Relaxed structures: Pm-3m SrTiO3(100) on Cmcm Sr2Ta2O7(010)

3 cells of SrTiO3(100) on 2 of Sr2Ta2O7(010), with [010] along [100]; the film is strained by +1.4% and −2.8% in the plane and +0.7% along its normal. The learned potential PET-MAD placed the film on the substrate, for up to three pairs of terminations. DFT then relaxed up to 6 Å on each side of the interface, with the rest of the substrate held and the rest of the film rigid, and the same atoms of each slab alone.

The interface (101 O, 31 Sr, 16 Ta and 15 Ti atoms), relaxed in r2SCAN+rVV10:
163
Lattice="3.9549 0 0 0 11.3787 0 0 0 57.6" pbc="T T F"
O 1.979 2.858 6.519
O 1.978 5.657 6.531
O 1.979 8.547 6.519
O 1.978 11.347 6.531
Sr 0 4.257 7.024
Sr 0 9.946 7.024
Ta 1.979 1.418 7.638
Ta 1.979 7.107 7.638
O 0 1.422 8.001
O 0 7.112 8.001
O 1.977 0.03 9.368
O 1.975 2.824 9.36
O 1.977 5.72 9.368
O 1.975 8.513 9.36
Sr 0.005 1.424 10.604
Ta 1.982 4.268 10.592
Sr 0.005 7.113 10.604
Ta 1.982 9.958 10.592
O 0 4.267 10.801
O 0 9.956 10.801
O 1.977 0 12.082
O 1.977 2.845 12.082
O 1.977 5.689 12.082
O 1.977 8.534 12.082
O 0 1.422 13.363
O 0 7.112 13.363
Sr 0 4.267 13.537
Sr 0 9.956 13.537
Ta 1.977 1.422 13.579
Ta 1.977 7.112 13.579
O 1.977 2.893 14.787
O 1.977 5.641 14.787
O 1.977 8.582 14.787
O 1.977 11.331 14.787
O 0 4.267 16.146
O 0 9.956 16.146
Ta 1.977 4.267 16.433
Ta 1.977 9.956 16.433
O 1.977 2.907 17.704
O 1.977 5.627 17.704
O 1.977 8.596 17.704
O 1.977 11.317 17.704
Sr 0 1.422 17.87
Sr 0 7.112 17.87
Sr 1.977 4.267 19.886
Sr 1.977 9.956 19.886
O 0 0.062 20.052
O 0 2.783 20.052
O 0 5.751 20.052
O 0 8.472 20.052
Ta 0 1.422 21.324
Ta 0 7.112 21.324
O 1.977 1.422 21.61
O 1.977 7.112 21.61
O 0 0.048 22.97
O 0 2.796 22.97
O 0 5.737 22.97
O 0 8.486 22.97
Sr 1.977 1.422 24.22
Ta 0 4.267 24.178
Sr 1.977 7.112 24.22
Ta 0 9.956 24.178
O 1.977 4.267 24.393
O 1.977 9.956 24.393
O 0 0 25.674
O 0 2.845 25.674
O 0 5.689 25.674
O 0 8.534 25.674
O 1.978 1.424 26.968
O 1.978 7.11 26.969
Sr 1.978 4.25 27.144
Ta 0 7.112 27.139
Sr 1.978 9.979 27.14
Ta 0 1.425 27.2
O 0 2.898 28.399
O 0.001 5.669 28.374
O 0.001 8.562 28.364
O 0 11.331 28.399
O 1.977 4.33 29.735
O 1.977 9.898 29.729
Ta 0.001 4.291 30.077
Ta 0.001 9.931 30.069
Sr 1.974 7.109 30.508
O 3.952 5.788 31.111
O 3.952 8.429 31.094
O 0.003 3.016 31.427
O 0.003 11.197 31.429
Sr 1.966 1.413 31.746
O 2.045 7.099 33.168
Ti 3.862 7.092 33.435
O 0.064 1.412 33.541
O 2.026 3.26 33.512
O 2.026 10.94 33.51
Ti 3.88 3.348 33.555
Ti 3.881 10.843 33.551
O 0.058 5.199 33.673
O 0.058 8.999 33.667
Sr 1.93 1.407 35.442
Sr 1.937 5.2 35.384
O 3.929 7.1 35.355
Sr 1.937 8.994 35.379
O 0.018 3.267 35.459
O 0.018 10.931 35.456
O 2.005 7.098 37.349
O 0.057 1.409 37.429
O 2.009 3.315 37.396
Ti 3.887 3.305 37.399
O 0.059 5.211 37.38
Ti 3.879 7.099 37.376
O 0.06 8.986 37.379
O 2.009 10.882 37.394
Ti 3.886 10.891 37.398
Sr 1.962 1.409 39.341
O 3.94 3.306 39.341
Sr 1.962 5.202 39.341
O 3.94 7.099 39.341
Sr 1.962 8.995 39.341
O 3.94 10.892 39.341
O 3.94 1.409 41.305
O 1.962 3.306 41.305
Ti 3.94 3.306 41.305
O 3.94 5.202 41.305
O 1.962 7.099 41.305
Ti 3.94 7.099 41.305
O 3.94 8.995 41.305
O 1.962 10.892 41.305
Ti 3.94 10.892 41.305
Sr 1.962 1.409 43.269
O 3.94 3.306 43.269
Sr 1.962 5.202 43.269
O 3.94 7.099 43.269
Sr 1.962 8.995 43.269
O 3.94 10.892 43.269
O 3.94 1.409 45.233
O 1.962 3.306 45.233
Ti 3.94 3.306 45.233
O 3.94 5.202 45.233
O 1.962 7.099 45.233
Ti 3.94 7.099 45.233
O 3.94 8.995 45.233
O 1.962 10.892 45.233
Ti 3.94 10.892 45.233
Sr 1.967 1.409 47.14
Sr 1.967 5.202 47.14
Sr 1.967 8.995 47.14
O 3.937 3.305 47.178
O 3.937 7.098 47.178
O 3.937 10.891 47.178
O 3.931 1.409 49.143
O 3.931 5.202 49.143
O 3.931 8.995 49.143
O 1.956 3.305 49.158
Ti 3.953 3.307 49.195
O 1.956 7.098 49.158
Ti 3.953 7.1 49.195
O 1.956 10.891 49.158
Ti 3.953 10.893 49.195
Sr 1.974 1.412 50.909
Sr 1.974 5.205 50.909
Sr 1.974 8.998 50.909
O 3.934 3.304 51.107
O 3.934 7.097 51.107
O 3.934 10.89 51.107

The strained slab of Pm-3m SrTiO3(100) alone (45 O, 15 Sr and 15 Ti atoms), relaxed in r2SCAN+rVV10:
75
Lattice="3.9549 0 0 0 11.3787 0 0 0 30.72" pbc="T T F"
O 0.073 1.411 6.502
O 0.073 5.204 6.502
O 0.073 8.997 6.502
O 2.045 3.307 6.676
Ti 3.855 3.307 6.68
O 2.045 7.1 6.676
Ti 3.855 7.1 6.68
O 2.045 10.893 6.676
Ti 3.854 10.893 6.68
Sr 1.913 1.411 8.441
Sr 1.913 5.204 8.439
Sr 1.913 8.997 8.44
O 0.023 3.307 8.534
O 0.023 7.1 8.534
O 0.023 10.893 8.534
O 0.07 1.411 10.495
O 2.017 3.307 10.507
Ti 3.876 3.308 10.512
O 0.07 5.204 10.495
O 2.017 7.1 10.507
Ti 3.876 7.1 10.512
O 0.07 8.996 10.495
O 2.017 10.893 10.507
Ti 3.876 10.893 10.512
Sr 1.965 1.411 12.454
O 3.942 3.307 12.454
Sr 1.965 5.204 12.454
O 3.942 7.1 12.454
Sr 1.965 8.997 12.454
O 3.942 10.893 12.454
O 3.942 1.411 14.418
O 1.965 3.307 14.418
Ti 3.942 3.307 14.418
O 3.942 5.204 14.418
O 1.965 7.1 14.418
Ti 3.942 7.1 14.418
O 3.942 8.997 14.418
O 1.965 10.893 14.418
Ti 3.942 10.893 14.418
Sr 1.965 1.411 16.382
O 3.942 3.307 16.382
Sr 1.965 5.204 16.382
O 3.942 7.1 16.382
Sr 1.965 8.997 16.382
O 3.942 10.893 16.382
O 3.942 1.411 18.346
O 1.965 3.307 18.346
Ti 3.942 3.307 18.346
O 3.942 5.204 18.346
O 1.965 7.1 18.346
Ti 3.942 7.1 18.346
O 3.942 8.997 18.346
O 1.965 10.893 18.346
Ti 3.942 10.893 18.346
Sr 1.97 1.41 20.253
O 3.94 3.307 20.291
Sr 1.97 5.203 20.253
O 3.94 7.1 20.291
Sr 1.97 8.996 20.253
O 3.94 10.893 20.291
O 3.933 1.41 22.256
Ti 0 3.309 22.308
O 1.958 3.307 22.271
O 3.933 5.203 22.256
Ti 0 7.101 22.308
O 1.958 7.099 22.271
O 3.933 8.996 22.256
Ti 0 10.894 22.308
O 1.958 10.892 22.271
Sr 1.976 1.413 24.022
Sr 1.976 5.206 24.022
Sr 1.976 8.999 24.022
O 3.937 3.305 24.22
O 3.937 7.098 24.22
O 3.937 10.891 24.22

The interface (101 O, 31 Sr, 16 Ta and 15 Ti atoms), relaxed in r2SCAN+rVV10:
163
Lattice="3.9549 0 0 0 11.3787 0 0 0 60.48" pbc="T T F"
O 1.979 2.858 7.889
O 1.978 5.657 7.901
O 1.979 8.547 7.889
O 1.978 11.347 7.901
Sr 0 4.257 8.395
Sr 0 9.946 8.395
Ta 1.979 1.418 9.008
Ta 1.979 7.107 9.008
O 0 1.422 9.371
O 0 7.112 9.371
O 1.977 0.03 10.738
O 1.975 2.824 10.73
O 1.977 5.72 10.738
O 1.975 8.513 10.73
Sr 0.005 1.424 11.975
Ta 1.982 4.268 11.962
Sr 0.005 7.113 11.975
Ta 1.982 9.958 11.962
O 0 4.267 12.171
O 0 9.956 12.171
O 1.977 0 13.452
O 1.977 2.845 13.452
O 1.977 5.689 13.452
O 1.977 8.534 13.452
O 0 1.422 14.734
O 0 7.112 14.734
Ta 1.977 1.422 14.949
Sr 0 4.267 14.907
Ta 1.977 7.112 14.949
Sr 0 9.956 14.907
O 1.977 2.893 16.157
O 1.977 5.641 16.157
O 1.977 8.582 16.157
O 1.977 11.331 16.157
O 0 4.267 17.517
O 0 9.956 17.517
Ta 1.977 4.267 17.803
Ta 1.977 9.956 17.803
O 1.977 2.907 19.074
O 1.977 5.627 19.074
O 1.977 8.596 19.074
O 1.977 11.317 19.074
Sr 0 1.422 19.24
Sr 0 7.112 19.24
Sr 1.977 4.267 21.257
Sr 1.977 9.956 21.257
O 0 0.062 21.422
O 0 2.783 21.422
O 0 5.751 21.422
O 0 8.472 21.422
Ta 0 1.422 22.694
Ta 0 7.112 22.694
O 1.977 1.422 22.98
O 1.977 7.112 22.98
O 0 0.048 24.34
O 0 2.796 24.34
O 0 5.737 24.34
O 0 8.486 24.34
Ta 0 4.267 25.548
Ta 0 9.956 25.548
Sr 1.977 1.422 25.59
Sr 1.977 7.112 25.59
O 1.977 4.267 25.763
O 1.977 9.956 25.763
O 0 0 27.045
O 0 2.845 27.045
O 0 5.689 27.045
O 0 8.534 27.045
O 1.977 1.436 28.333
O 1.977 7.099 28.333
Ta 0 1.444 28.539
Sr 1.977 4.268 28.548
Ta 0 7.092 28.539
Sr 1.977 9.958 28.472
O 0 8.568 29.739
O 0 11.342 29.735
O 0 2.888 29.771
O 0 5.645 29.767
O 1.977 4.27 31.146
O 1.977 9.957 31.08
Ta 0 9.96 31.37
Ta 3.954 4.273 31.49
Sr 1.977 1.327 32.454
Sr 1.977 7.223 32.455
O 3.954 2.838 32.646
O 3.954 5.71 32.642
O 0 8.608 32.616
O 0 11.318 32.61
O 1.984 0.716 34.834
O 1.984 7.841 34.835
Sr 3.942 9.968 34.928
O 1.982 4.281 35.032
Sr 3.947 2.478 35.177
Sr 3.947 6.081 35.177
O 2.006 9.969 36.626
O 0.021 0.467 36.827
Ti 1.942 0.491 36.8
O 0.021 8.092 36.828
Ti 1.942 8.067 36.801
Ti 1.966 4.28 36.904
O 2.002 2.376 36.981
O 0.013 4.28 36.979
O 2.002 6.183 36.982
O 1.983 0.407 38.802
O 1.983 8.152 38.803
Sr 3.943 9.969 38.846
Sr 3.948 2.377 38.883
O 1.983 4.279 38.89
Sr 3.948 6.182 38.883
O 0 0.487 40.788
Ti 1.978 0.487 40.788
O 1.978 2.383 40.788
O 0 4.28 40.788
Ti 1.978 4.28 40.788
O 1.978 6.176 40.788
O 0 8.073 40.788
Ti 1.978 8.073 40.788
O 1.978 9.969 40.788
O 1.978 0.487 42.752
Sr 0 2.383 42.752
O 1.978 4.28 42.752
Sr 0 6.176 42.752
O 1.978 8.073 42.752
Sr 0 9.969 42.752
O 0 0.487 44.716
Ti 1.978 0.487 44.716
O 1.978 2.383 44.716
O 0 4.28 44.716
Ti 1.978 4.28 44.716
O 1.978 6.176 44.716
O 0 8.073 44.716
Ti 1.978 8.073 44.716
O 1.978 9.969 44.716
O 1.978 0.487 46.68
Sr 0 2.383 46.68
O 1.978 4.28 46.68
Sr 0 6.176 46.68
O 1.978 8.073 46.68
Sr 0 9.969 46.68
O 0.056 0.486 48.629
Ti 1.909 0.488 48.617
O 2.061 2.383 48.637
O 0.056 4.279 48.629
Ti 1.909 4.281 48.617
O 2.061 6.176 48.637
O 0.056 8.072 48.629
Ti 1.909 8.074 48.617
O 2.061 9.969 48.637
O 2.014 0.486 50.592
O 2.014 4.279 50.592
O 2.014 8.072 50.592
Sr 3.902 2.384 50.682
Sr 3.902 6.177 50.682
Sr 3.902 9.97 50.682
Ti 1.89 0.488 52.445
Ti 1.89 4.281 52.445
Ti 1.89 8.074 52.445
O 0.082 0.487 52.463
O 0.082 4.28 52.463
O 0.082 8.073 52.463
O 2.064 2.382 52.633
O 2.064 6.175 52.633
O 2.064 9.968 52.633

The strained slab of Pm-3m SrTiO3(100) alone (45 O, 15 Sr and 15 Ti atoms), relaxed in r2SCAN+rVV10:
75
Lattice="3.9549 0 0 0 11.3787 0 0 0 30.72" pbc="T T F"
O 1.99 0.49 6.495
O 1.99 4.284 6.495
O 1.989 8.077 6.495
Sr 3.942 2.388 6.695
Sr 3.944 6.179 6.695
Sr 3.945 9.973 6.695
O 0.014 0.491 8.449
Ti 1.962 0.491 8.411
O 0.015 4.284 8.449
Ti 1.959 4.284 8.412
O 0.013 8.076 8.449
Ti 1.965 8.076 8.411
O 2.001 2.387 8.462
O 2 6.18 8.462
O 2 9.973 8.462
O 1.984 0.491 10.423
O 1.985 4.284 10.422
O 1.984 8.076 10.423
Sr 3.951 2.387 10.464
Sr 3.951 6.181 10.464
Sr 3.952 9.973 10.464
O 0.003 0.491 12.374
Ti 1.981 0.491 12.374
O 1.981 2.387 12.374
O 0.003 4.284 12.374
Ti 1.981 4.284 12.374
O 1.981 6.18 12.374
O 0.003 8.077 12.374
Ti 1.981 8.077 12.374
O 1.981 9.973 12.374
O 1.981 0.491 14.338
Sr 0.003 2.387 14.338
O 1.981 4.284 14.338
Sr 0.003 6.18 14.338
O 1.981 8.077 14.338
Sr 0.003 9.973 14.338
O 0.003 0.491 16.302
Ti 1.981 0.491 16.302
O 1.981 2.387 16.302
O 0.003 4.284 16.302
Ti 1.981 4.284 16.302
O 1.981 6.18 16.302
O 0.003 8.077 16.302
Ti 1.981 8.077 16.302
O 1.981 9.973 16.302
O 1.981 0.491 18.266
Sr 0.003 2.387 18.266
O 1.981 4.284 18.266
Sr 0.003 6.18 18.266
O 1.981 8.077 18.266
Sr 0.003 9.973 18.266
O 0.059 0.49 20.215
Ti 1.912 0.492 20.202
O 2.064 2.387 20.223
O 0.059 4.283 20.215
Ti 1.912 4.285 20.202
O 2.064 6.18 20.223
O 0.059 8.076 20.215
Ti 1.912 8.078 20.202
O 2.064 9.973 20.223
O 2.017 0.49 22.178
O 2.017 4.283 22.178
O 2.017 8.076 22.178
Sr 3.905 2.388 22.268
Sr 3.905 6.181 22.268
Sr 3.905 9.974 22.268
O 0.085 0.491 24.049
Ti 1.893 0.492 24.031
O 0.085 4.284 24.049
Ti 1.893 4.285 24.031
O 0.085 8.077 24.049
Ti 1.893 8.078 24.031
O 2.067 2.386 24.219
O 2.067 6.179 24.219
O 2.067 9.972 24.219
